Relaxed structures from a DFT study of S on Si's site in SiC (P63mc)

They can include metastable forms and reference structures, such as a clean host or a free molecule. Learned potentials proposed many of the starting structures, and made any amorphous part.

A periodic cell (C200SSi199, charge +1, net moment 1 μB), relaxed in DD-r2SCAN (15.1% exact exchange):
400
Lattice="15.3472 0 0 -7.6736 13.291 0 0 0 20.0951" pbc="T T T"
Si 0.001 -0.001 -0.002
Si 4.605 2.657 -0.002
Si 7.674 2.657 -0.001
Si 10.744 2.658 -0.002
Si 6.14 5.316 -0.002
Si 9.209 5.317 -0.001
Si -4.6 7.977 -0.001
Si 7.675 7.974 -0.002
Si -6.135 10.631 0
Si -4.601 13.288 0
Si -1.534 13.287 -0.001
C 0 0 1.885
C 12.279 0 1.883
C -1.534 2.657 1.883
C 1.538 2.652 1.884
C 4.605 2.654 1.886
C 7.673 2.655 1.886
C 10.743 2.658 1.884
C -3.067 5.315 1.883
C 0.006 5.307 1.879
C 3.074 5.312 1.883
C 6.142 5.315 1.884
C 9.211 5.319 1.886
C -4.598 7.982 1.898
C -1.525 7.953 1.859
C 1.542 7.971 1.881
C 4.61 7.973 1.883
C 7.678 7.976 1.886
C -6.129 10.633 1.897
C -3.045 10.619 1.904
C 0.024 10.635 1.859
C 3.081 10.632 1.879
C 6.146 10.634 1.884
C -4.599 13.283 1.897
C -1.539 13.282 1.898
C 1.537 13.289 1.883
Si -0.001 1.773 2.511
Si 3.071 1.772 2.512
Si 6.138 1.769 2.51
Si 9.21 1.77 2.51
Si 12.278 1.772 2.511
Si -1.531 4.428 2.509
Si 1.54 4.425 2.509
Si 4.607 4.429 2.511
Si 7.675 4.43 2.511
Si 10.745 4.43 2.51
Si -3.058 7.087 2.505
Si 0.011 7.076 2.505
Si 3.076 7.085 2.51
Si 6.142 7.087 2.511
Si 9.211 7.091 2.51
Si -1.482 9.717 2.48
Si 1.551 9.743 2.505
Si 4.612 9.745 2.509
Si 7.675 9.746 2.512
Si -4.587 9.756 2.497
Si -6.145 12.409 2.514
Si -3.069 12.386 2.497
Si 0.008 12.396 2.505
Si 3.073 12.403 2.509
Si 6.138 12.406 2.511
C -1.297 9.61 4.304
C -0.005 1.777 4.403
C 3.067 1.773 4.404
C 6.126 1.75 4.403
C 9.206 1.77 4.401
C 12.275 1.774 4.402
C -1.533 4.43 4.401
C 1.544 4.419 4.401
C 4.61 4.424 4.403
C 7.675 4.429 4.402
C 10.744 4.434 4.401
C -3.059 7.095 4.399
C 0.029 7.051 4.397
C 3.083 7.081 4.4
C 6.147 7.087 4.403
C 9.221 7.11 4.403
C 1.582 9.74 4.397
C 4.619 9.744 4.401
C 7.672 9.748 4.404
C -4.618 9.805 4.446
C -6.159 12.417 4.41
C -3.127 12.388 4.446
C 0 12.392 4.399
C 3.07 12.404 4.401
C 6.132 12.407 4.403
Si 3.014 0.031 5.049
Si 9.212 -0.001 5.022
Si 12.272 0.004 5.024
Si 15.325 0.013 5.029
Si 1.529 2.66 5.026
Si 4.602 2.657 5.028
Si 7.673 2.653 5.023
Si 10.741 2.66 5.023
Si 13.806 2.661 5.024
Si -3.067 5.314 5.022
Si 0.012 5.297 5.023
Si 3.075 5.312 5.023
Si 6.141 5.315 5.024
Si 9.212 5.319 5.023
Si -1.494 7.934 5.012
Si -4.584 7.961 5.039
Si 1.55 7.966 5.016
Si 4.611 7.972 5.023
Si 7.673 7.977 5.028
Si 0.055 10.618 5.012
Si 3.092 10.632 5.022
Si 6.134 10.637 5.026
Si 9.154 10.666 5.049
Si -1.513 13.28 5.039
S -3.209 10.714 5.087
C 3.05 0.014 6.92
C 6.132 0.002 6.907
C 9.204 0.001 6.905
C 12.271 0.003 6.908
C 15.336 0.007 6.913
C 1.528 2.664 6.91
C 4.6 2.659 6.909
C 7.669 2.659 6.906
C 10.738 2.661 6.907
C 13.807 2.662 6.908
C -3.072 5.32 6.905
C -0.001 5.317 6.907
C 3.069 5.317 6.907
C 6.137 5.317 6.908
C 9.206 5.321 6.906
C -1.534 7.978 6.896
C 1.535 7.974 6.902
C 4.604 7.975 6.907
C 7.671 7.978 6.909
C 10.738 7.98 6.907
C -0.003 10.631 6.896
C 3.068 10.634 6.907
C 6.131 10.636 6.91
C 9.186 10.642 6.92
C -3.129 10.667 6.883
Si 1.514 0.902 7.55
Si 4.595 0.895 7.543
Si 7.676 0.891 7.539
Si 10.739 0.889 7.537
Si 13.801 0.893 7.541
Si -0.007 3.549 7.54
Si 3.064 3.548 7.54
Si 6.136 3.547 7.539
Si 9.205 3.546 7.536
Si 12.273 3.546 7.537
Si -1.536 6.2 7.535
Si 1.534 6.203 7.535
Si 4.602 6.204 7.537
Si 7.67 6.204 7.539
Si 10.74 6.198 7.539
Si -3.071 8.838 7.522
Si 0.004 8.859 7.531
Si 3.069 8.861 7.535
Si 6.133 8.863 7.54
Si 9.196 8.864 7.543
Si -1.516 11.532 7.522
Si 1.536 11.521 7.535
Si 4.597 11.523 7.54
Si 7.649 11.529 7.55
Si -4.662 11.553 7.563
C 1.526 0.891 9.433
C 4.598 0.888 9.427
C 7.668 0.886 9.425
C 10.737 0.888 9.426
C 13.805 0.89 9.429
C -0.005 3.548 9.428
C 3.065 3.546 9.428
C 6.135 3.546 9.426
C 9.204 3.547 9.425
C 12.273 3.548 9.426
C -1.539 6.207 9.423
C 1.532 6.204 9.425
C 4.602 6.204 9.426
C 7.67 6.205 9.426
C 10.74 6.207 9.425
C -3.073 8.875 9.405
C -0.001 8.862 9.419
C 3.067 8.862 9.425
C 6.135 8.864 9.428
C 9.203 8.865 9.427
C -4.615 11.526 9.433
C -1.549 11.515 9.405
C 1.529 11.52 9.423
C 4.599 11.522 9.428
C 7.665 11.524 9.433
Si 6.132 0.003 10.044
Si 9.205 0.001 10.048
Si 7.67 2.661 10.049
Si 10.739 2.661 10.048
Si -3.072 5.319 10.048
Si -0.003 5.32 10.048
Si 3.067 5.319 10.049
Si 6.135 5.319 10.049
Si 9.204 5.319 10.049
Si -1.535 7.979 10.041
Si 1.534 7.975 10.046
Si 4.601 7.976 10.049
Si 10.737 7.979 10.044
Si -3.078 10.638 10.048
Si -0.003 10.631 10.041
Si 3.065 10.634 10.048
Si 3.061 0.01 10.057
Si 12.272 0.003 10.051
Si 15.338 0.005 10.056
Si 1.529 2.665 10.053
Si 4.6 2.663 10.051
Si 13.807 2.662 10.051
Si 7.667 7.976 10.051
Si 6.131 10.635 10.053
Si 9.195 10.635 10.057
C 3.065 0.003 11.935
C 9.205 0.001 11.93
C 12.274 0.002 11.933
C 15.343 0.003 11.936
C 1.531 2.661 11.934
C 4.601 2.659 11.932
C 7.671 2.659 11.931
C 10.74 2.66 11.931
C 13.809 2.661 11.933
C -3.072 5.319 11.93
C -0.003 5.319 11.93
C 3.067 5.318 11.931
C 6.137 5.318 11.932
C 9.206 5.318 11.931
C -4.605 7.979 11.926
C -1.54 7.978 11.924
C 1.532 7.976 11.929
C 4.602 7.976 11.931
C 7.671 7.977 11.932
C -3.074 10.635 11.926
C -0.006 10.635 11.924
C 3.066 10.634 11.93
C 6.135 10.634 11.934
C 9.204 10.635 11.935
C -1.538 13.29 11.926
Si -0.004 1.775 12.564
Si 3.066 1.776 12.564
Si 6.137 1.773 12.559
Si 9.206 1.774 12.56
Si 12.275 1.774 12.562
Si -1.537 4.432 12.561
Si 1.532 4.433 12.561
Si 4.602 4.432 12.561
Si 7.672 4.432 12.561
Si 10.741 4.432 12.56
Si -3.072 7.09 12.558
Si -0.003 7.091 12.557
Si 3.067 7.09 12.56
Si 6.136 7.089 12.561
Si 9.207 7.09 12.559
Si -4.608 9.749 12.56
Si -1.538 9.749 12.557
Si 1.532 9.748 12.557
Si 4.601 9.747 12.561
Si 7.669 9.748 12.564
Si -6.144 12.408 12.565
Si -3.073 12.407 12.56
Si -0.002 12.406 12.558
Si 3.066 12.406 12.561
Si 6.135 12.407 12.564
C 6.138 1.772 14.449
C 9.207 1.773 14.449
C -1.536 4.431 14.449
C 1.534 4.431 14.45
C 10.742 4.431 14.449
C -3.071 7.09 14.447
C -0.002 7.09 14.447
C 3.069 7.089 14.449
C 9.209 7.09 14.449
C -4.605 9.748 14.449
C -1.536 9.748 14.446
C 1.533 9.748 14.447
C 4.603 9.747 14.45
C -3.07 12.405 14.449
C -0.002 12.405 14.447
C 3.068 12.406 14.449
C -0.001 1.773 14.452
C 3.069 1.772 14.452
C 12.276 1.773 14.45
C 4.604 4.43 14.45
C 7.673 4.431 14.45
C 6.139 7.089 14.45
C 7.673 9.748 14.452
C -6.14 12.406 14.453
C 6.138 12.406 14.452
Si -0.001 0.001 15.073
Si 3.069 0 15.073
Si 6.139 0 15.07
Si 9.207 0.001 15.069
Si 12.276 0.001 15.071
Si -1.536 2.659 15.071
Si 1.534 2.659 15.072
Si 4.604 2.658 15.071
Si 7.673 2.658 15.071
Si 10.742 2.659 15.071
Si -3.071 5.317 15.069
Si 0 5.317 15.069
Si 3.069 5.317 15.071
Si 6.139 5.317 15.071
Si 9.208 5.317 15.071
Si -4.604 7.975 15.07
Si -1.536 7.975 15.068
Si 1.534 7.975 15.068
Si 4.604 7.975 15.071
Si 7.674 7.975 15.071
Si -6.139 10.633 15.073
Si -3.07 10.633 15.07
Si -0.001 10.633 15.068
Si 3.069 10.633 15.069
Si 6.138 10.633 15.072
C 0.001 -0.001 16.958
C 6.139 -0.001 16.956
C 9.208 0.001 16.954
C 12.278 0 16.955
C -1.535 2.658 16.955
C 1.536 2.657 16.956
C 4.605 2.657 16.956
C 7.674 2.657 16.956
C 10.743 2.659 16.955
C -3.07 5.316 16.954
C 0.002 5.315 16.952
C 3.071 5.315 16.955
C 6.14 5.316 16.956
C 9.209 5.317 16.956
C -4.603 7.975 16.956
C -1.534 7.973 16.953
C 1.537 7.973 16.951
C 4.606 7.974 16.955
C 7.675 7.974 16.956
C -6.136 10.633 16.958
C -3.068 10.632 16.955
C 0.002 10.633 16.953
C 3.072 10.632 16.952
C 6.141 10.633 16.956
C -4.603 13.289 16.958
Si 1.536 0.885 17.584
Si 4.605 0.885 17.584
Si 7.674 0.885 17.584
Si 10.743 0.886 17.582
Si 13.813 0.886 17.583
Si 0.001 3.543 17.581
Si 3.071 3.543 17.583
Si 6.14 3.544 17.583
Si 9.209 3.544 17.583
Si 12.278 3.544 17.582
Si -1.533 6.199 17.577
Si 1.536 6.201 17.58
Si 4.605 6.202 17.582
Si 7.674 6.202 17.583
Si 10.744 6.203 17.584
Si -3.067 8.859 17.581
Si 0.003 8.859 17.577
Si 3.071 8.86 17.58
Si 6.14 8.86 17.583
Si 9.21 8.86 17.584
Si -4.601 11.517 17.585
Si -1.532 11.518 17.581
Si 1.539 11.519 17.577
Si 4.606 11.519 17.581
Si 7.676 11.518 17.584
C 1.539 0.882 19.478
C 4.606 0.883 19.478
C 7.673 0.883 19.478
C 10.744 0.886 19.473
C 13.814 0.885 19.474
C 0.003 3.54 19.472
C 3.071 3.542 19.474
C 6.14 3.543 19.475
C 9.209 3.544 19.476
C 12.278 3.543 19.473
C -1.531 6.194 19.465
C 1.538 6.2 19.471
C 4.606 6.201 19.473
C 7.675 6.202 19.475
C 10.745 6.204 19.478
C -3.064 8.858 19.475
C 0.005 8.858 19.467
C 3.073 8.86 19.471
C 6.142 8.86 19.474
C 9.212 8.861 19.478
C -4.596 11.514 19.482
C -1.529 11.516 19.475
C 1.544 11.52 19.465
C 4.61 11.519 19.472
C 7.679 11.518 19.478
Si 12.28 0 20.092
Si -1.533 2.657 20.092
Si 1.537 2.656 20.093
Si -3.066 5.314 20.091
Si 0.004 5.311 20.089
Si 3.072 5.315 20.092
Si -1.527 7.962 20.079
Si 1.54 7.972 20.09
Si 4.607 7.973 20.092
Si -3.058 10.626 20.092
Si 0.015 10.632 20.079
Si 3.076 10.632 20.089
Si 6.142 10.632 20.093
Si 1.538 13.289 20.091

A periodic cell (C200SSi199), relaxed in DD-r2SCAN (15.1% exact exchange):
400
Lattice="15.3472 0 0 -7.6736 13.291 0 0 0 20.0951" pbc="T T T"
Si 0.002 -0.001 0
Si 12.28 -0.001 -0.002
Si -1.533 2.657 -0.002
Si 1.537 2.655 -0.001
Si 4.605 2.656 0.001
Si 7.674 2.656 0.002
Si 10.745 2.657 0
Si -3.064 5.315 -0.001
Si 0.004 5.312 -0.001
Si 3.071 5.315 0
Si 6.14 5.316 0
Si 9.211 5.317 0.002
Si -4.599 7.978 0.004
Si 1.536 7.974 0.002
Si 4.606 7.974 0
Si 7.676 7.975 0.001
Si -6.133 10.632 0.004
Si -3.056 10.625 0.011
Si 3.075 10.632 -0.001
Si 6.143 10.633 -0.001
Si -4.6 13.286 0.005
Si -1.535 13.285 0.004
Si 1.539 13.287 -0.001
C -1.529 7.944 1.848
C 0.029 10.644 1.848
C 0.001 0 1.884
C 9.212 -0.001 1.883
C 12.28 0 1.882
C -1.534 2.656 1.882
C 1.538 2.651 1.883
C 4.605 2.654 1.887
C 7.673 2.654 1.887
C 10.743 2.658 1.884
C -3.067 5.313 1.883
C 0.008 5.307 1.88
C 3.074 5.312 1.884
C 6.142 5.315 1.884
C 9.211 5.319 1.887
C -4.6 7.983 1.898
C 1.54 7.972 1.885
C 4.61 7.973 1.884
C 7.678 7.976 1.887
C -6.128 10.632 1.897
C -3.039 10.615 1.909
C 3.082 10.631 1.88
C 6.147 10.634 1.883
C -4.598 13.282 1.897
C -1.54 13.283 1.898
Si -0.001 1.772 2.512
Si 3.07 1.769 2.515
Si 6.137 1.766 2.512
Si 9.211 1.768 2.511
Si 12.278 1.772 2.511
Si -1.529 4.429 2.51
Si 1.539 4.424 2.512
Si 4.607 4.428 2.513
Si 7.676 4.429 2.512
Si 10.748 4.43 2.511
Si -3.054 7.09 2.506
Si 0.005 7.083 2.519
Si 3.073 7.086 2.513
Si 6.143 7.087 2.513
Si 9.213 7.093 2.512
Si -1.452 9.699 2.519
Si 1.542 9.745 2.519
Si 4.612 9.747 2.512
Si 7.676 9.748 2.515
Si -4.579 9.758 2.505
Si -6.143 12.408 2.516
Si -3.067 12.378 2.505
Si 0.007 12.391 2.506
Si 3.073 12.4 2.51
Si 6.138 12.405 2.512
C -1.205 9.556 4.262
C 6.128 1.748 4.403
C -0.005 1.776 4.404
C 3.062 1.778 4.406
C 9.208 1.768 4.402
C 12.275 1.774 4.402
C -1.531 4.425 4.402
C 1.551 4.409 4.401
C 4.613 4.422 4.403
C 7.678 4.428 4.403
C 10.746 4.433 4.402
C 0.043 7.016 4.404
C -3.051 7.094 4.397
C 3.088 7.078 4.401
C 6.15 7.085 4.403
C 9.224 7.111 4.403
C 1.619 9.746 4.404
C 4.631 9.743 4.401
C 7.665 9.75 4.406
C -4.649 9.804 4.447
C -6.162 12.419 4.41
C -3.142 12.415 4.447
C 0.005 12.387 4.397
C 3.076 12.405 4.402
C 6.133 12.408 4.404
Si 3.013 0.034 5.05
Si 12.272 0.004 5.023
Si 15.326 0.012 5.029
Si 7.673 2.65 5.021
Si 1.531 2.659 5.026
Si 4.601 2.654 5.026
Si 10.741 2.659 5.021
Si 13.807 2.661 5.023
Si -3.061 5.32 5.018
Si 0.02 5.286 5.024
Si 3.076 5.31 5.021
Si 6.143 5.314 5.023
Si 9.215 5.321 5.021
Si -4.574 7.968 5.031
Si -1.469 7.959 4.985
Si 1.548 7.967 5.009
Si 4.613 7.972 5.021
Si 7.676 7.979 5.026
Si 0.046 10.583 4.985
Si 3.106 10.631 5.024
Si 6.136 10.636 5.026
Si 9.151 10.665 5.05
Si -1.514 13.269 5.031
Si 1.536 13.283 5.018
S -3.28 10.754 5.114
C 3.046 0.018 6.924
C 9.204 -0.001 6.904
C 12.272 0.003 6.909
C 15.334 0.007 6.915
C 1.527 2.663 6.912
C 4.601 2.658 6.909
C 7.669 2.657 6.906
C 10.739 2.661 6.907
C 13.807 2.662 6.909
C -3.071 5.32 6.904
C 0 5.311 6.91
C 3.07 5.315 6.907
C 6.139 5.316 6.908
C 9.207 5.321 6.906
C -4.607 7.982 6.905
C -1.531 7.977 6.889
C 1.537 7.973 6.901
C 4.606 7.975 6.907
C 7.672 7.978 6.909
C 0 10.628 6.889
C 3.074 10.635 6.91
C 6.131 10.637 6.912
C 9.181 10.644 6.924
C -3.146 10.677 6.908
C -1.542 13.29 6.905
Si 4.594 0.892 7.54
Si 7.674 0.886 7.534
Si 10.738 0.888 7.535
Si 13.8 0.893 7.541
Si -0.007 3.549 7.541
Si 3.064 3.547 7.538
Si 6.136 3.545 7.536
Si 9.206 3.546 7.533
Si 12.274 3.548 7.535
Si -1.533 6.206 7.527
Si 1.534 6.204 7.531
Si 4.603 6.203 7.535
Si 7.671 6.204 7.536
Si 10.743 6.202 7.534
Si -3.064 8.844 7.512
Si 0.001 8.86 7.521
Si 3.068 8.861 7.531
Si 6.134 8.864 7.538
Si 9.199 8.867 7.54
Si -1.518 11.523 7.512
Si 1.532 11.516 7.527
Si 4.597 11.523 7.541
Si 1.514 0.902 7.55
Si 7.649 11.529 7.55
Si -4.665 11.554 7.568
C 1.524 0.893 9.436
C 4.597 0.888 9.427
C 7.668 0.886 9.423
C 10.737 0.888 9.425
C 13.805 0.891 9.43
C -0.006 3.547 9.43
C 3.065 3.546 9.428
C 6.135 3.545 9.426
C 9.204 3.547 9.424
C 12.273 3.548 9.425
C -1.539 6.207 9.421
C 1.533 6.204 9.424
C 4.602 6.204 9.426
C 7.671 6.205 9.426
C 10.74 6.208 9.423
C -3.073 8.876 9.403
C -0.001 8.861 9.417
C 3.068 8.862 9.424
C 6.136 8.864 9.428
C 9.203 8.866 9.427
C -4.623 11.53 9.442
C -1.55 11.515 9.403
C 1.529 11.52 9.421
C 4.599 11.523 9.43
C 7.662 11.525 9.436
Si 6.132 0 10.04
Si 9.204 0 10.045
Si 12.271 0.003 10.05
Si 4.6 2.662 10.049
Si 7.67 2.66 10.046
Si 10.739 2.661 10.046
Si 13.807 2.662 10.05
Si -3.071 5.32 10.045
Si -0.004 5.321 10.045
Si 3.066 5.319 10.047
Si 6.136 5.318 10.047
Si 9.205 5.319 10.046
Si -4.608 7.981 10.04
Si -1.535 7.98 10.036
Si 1.533 7.976 10.043
Si 4.6 7.976 10.047
Si 7.669 7.977 10.049
Si -3.081 10.64 10.043
Si -0.005 10.63 10.036
Si 3.064 10.634 10.045
Si 3.059 0.01 10.058
Si 15.337 0.006 10.056
Si 1.528 2.665 10.053
Si 6.13 10.635 10.053
Si 9.194 10.637 10.058
C 3.065 0.005 11.938
C 9.205 0.001 11.929
C 12.274 0.002 11.933
C 15.342 0.003 11.937
C 1.531 2.661 11.935
C 4.601 2.659 11.932
C 7.671 2.659 11.929
C 10.74 2.66 11.93
C 13.809 2.661 11.933
C -3.072 5.319 11.929
C -0.003 5.319 11.93
C 3.067 5.318 11.931
C 6.137 5.318 11.931
C 9.206 5.318 11.929
C -4.605 7.979 11.925
C -1.54 7.979 11.922
C 1.532 7.976 11.928
C 4.602 7.976 11.931
C 7.671 7.977 11.932
C -3.074 10.636 11.926
C -0.006 10.635 11.922
C 3.065 10.634 11.93
C 6.134 10.634 11.935
C 9.202 10.635 11.938
C -1.538 13.29 11.925
Si -0.004 1.776 12.564
Si 3.066 1.776 12.565
Si 6.137 1.772 12.558
Si 9.206 1.773 12.558
Si 12.274 1.774 12.561
Si -1.537 4.433 12.559
Si 1.532 4.434 12.561
Si 4.602 4.432 12.561
Si 7.672 4.431 12.559
Si 10.741 4.432 12.558
Si -3.071 7.091 12.556
Si -0.003 7.091 12.555
Si 3.067 7.09 12.559
Si 6.136 7.09 12.561
Si 9.207 7.091 12.558
Si -4.608 9.749 12.56
Si -1.538 9.749 12.555
Si 1.531 9.748 12.555
Si 4.6 9.747 12.561
Si 7.669 9.748 12.565
Si -6.144 12.408 12.565
Si -3.073 12.407 12.56
Si -0.003 12.405 12.556
Si 3.066 12.406 12.559
Si 6.134 12.407 12.564
C 6.138 1.772 14.448
C 9.207 1.773 14.448
C -1.536 4.432 14.449
C 1.534 4.431 14.45
C 7.673 4.431 14.45
C 10.742 4.431 14.448
C -3.071 7.09 14.446
C -0.002 7.09 14.446
C 3.069 7.089 14.448
C 9.208 7.09 14.448
C -4.605 9.748 14.449
C -1.536 9.748 14.445
C 1.533 9.748 14.446
C 4.603 9.747 14.45
C -3.07 12.405 14.449
C -0.002 12.405 14.446
C 3.068 12.406 14.449
C -0.001 1.773 14.453
C 3.069 1.773 14.453
C 12.276 1.773 14.45
C 4.604 4.431 14.45
C 6.139 7.089 14.45
C 7.673 9.747 14.453
C -6.14 12.406 14.454
C 6.137 12.406 14.453
Si -0.001 0.001 15.074
Si 3.069 0 15.074
Si 6.139 0 15.071
Si 9.207 0.001 15.069
Si 12.276 0.001 15.071
Si -1.536 2.66 15.071
Si 1.534 2.659 15.073
Si 4.604 2.658 15.072
Si 7.673 2.658 15.071
Si 10.742 2.659 15.071
Si -3.071 5.317 15.069
Si 0 5.317 15.069
Si 3.069 5.317 15.071
Si 6.139 5.317 15.072
Si 9.208 5.317 15.071
Si -4.604 7.975 15.071
Si -1.536 7.975 15.069
Si 1.534 7.975 15.068
Si 4.603 7.975 15.071
Si 7.674 7.975 15.072
Si -6.139 10.633 15.074
Si -3.07 10.633 15.07
Si -0.001 10.633 15.069
Si 3.069 10.633 15.069
Si 6.138 10.633 15.073
C 0.001 -0.001 16.958
C 6.139 -0.001 16.955
C 9.208 0.001 16.952
C 12.278 0 16.954
C -1.535 2.658 16.954
C 1.536 2.657 16.956
C 4.605 2.657 16.957
C 7.674 2.657 16.956
C 10.743 2.659 16.954
C -3.071 5.316 16.952
C 0.003 5.315 16.951
C 3.071 5.315 16.955
C 6.14 5.316 16.956
C 9.209 5.317 16.956
C -4.603 7.975 16.955
C -1.534 7.973 16.952
C 1.537 7.974 16.951
C 4.606 7.974 16.955
C 7.675 7.974 16.957
C -6.136 10.632 16.958
C -3.068 10.632 16.954
C 0.002 10.633 16.952
C 3.072 10.632 16.951
C 6.141 10.633 16.956
C -4.602 13.289 16.958
Si 1.537 0.884 17.586
Si 4.606 0.885 17.586
Si 7.674 0.884 17.585
Si 10.743 0.886 17.583
Si 13.813 0.886 17.584
Si 0.001 3.543 17.583
Si 3.071 3.544 17.585
Si 6.14 3.543 17.585
Si 9.209 3.544 17.585
Si 12.278 3.544 17.583
Si -1.533 6.198 17.578
Si 1.536 6.202 17.583
Si 4.605 6.202 17.584
Si 7.675 6.202 17.585
Si 10.745 6.203 17.585
Si -3.067 8.86 17.584
Si 0.003 8.859 17.581
Si 3.07 8.86 17.583
Si 6.14 8.86 17.585
Si 9.21 8.86 17.586
Si -4.6 11.517 17.588
Si -1.533 11.517 17.584
Si 1.54 11.519 17.578
Si 4.606 11.519 17.583
Si 7.676 11.518 17.586
C 1.539 0.882 19.477
C 4.606 0.883 19.478
C 7.673 0.883 19.478
C 10.745 0.886 19.472
C 13.815 0.885 19.473
C 0.003 3.539 19.471
C 3.071 3.542 19.474
C 6.14 3.543 19.476
C 9.209 3.544 19.476
C 12.278 3.543 19.472
C -1.53 6.192 19.46
C 1.538 6.2 19.472
C 4.607 6.201 19.474
C 7.676 6.202 19.476
C 10.746 6.204 19.478
C -3.065 8.858 19.473
C 0.004 8.858 19.466
C 3.073 8.859 19.472
C 6.142 8.86 19.474
C 9.212 8.861 19.478
C -4.595 11.514 19.482
C -1.53 11.516 19.473
C 1.546 11.521 19.46
C 4.61 11.519 19.471
C 7.68 11.517 19.477
Si -1.529 7.961 20.084
Si 0.015 10.635 20.084
